Relaxed crystal structures

BaGaPbH (P3m1), relaxed in r2SCAN+rVV10:
{"group": "P3m1", "cell": {"a": 4.626, "c": 5.319}, "sites": [["Ba", "1a", 0, 0, 0], ["Ga", "1b", "1/3", "2/3", 0.4042], ["Pb", "1c", "2/3", "1/3", 0.5499], ["H", "1b", "1/3", "2/3", 0.0816]]}

RbBaSrPt (P3m1), relaxed in r2SCAN+rVV10:
{"group": "P3m1", "cell": {"a": 4.52, "c": 11.451}, "sites": [["Ba", "1a", 0, 0, 0], ["Pt", "1b", "1/3", "2/3", 0.1444], ["Sr", "1c", "2/3", "1/3", 0.2793], ["Rb", "1b", "1/3", "2/3", 0.6286]]}

CsRaBaPt (P3m1), relaxed in r2SCAN+rVV10:
{"group": "P3m1", "cell": {"a": 4.68, "c": 12.029}, "sites": [["Ba", "1a", 0, 0, 0], ["Pt", "1b", "1/3", "2/3", 0.1322], ["Ra", "1c", "2/3", "1/3", 0.2755], ["Cs", "1b", "1/3", "2/3", 0.6382]]}

KRaBaPt (P3m1), relaxed in PBEsol:
{"group": "P3m1", "cell": {"a": 4.576, "c": 11.164}, "sites": [["Ba", "1a", 0, 0, 0], ["Pt", "1b", "1/3", "2/3", 0.1415], ["Ra", "1c", "2/3", "1/3", 0.2956], ["K", "1b", "1/3", "2/3", 0.6499]]}
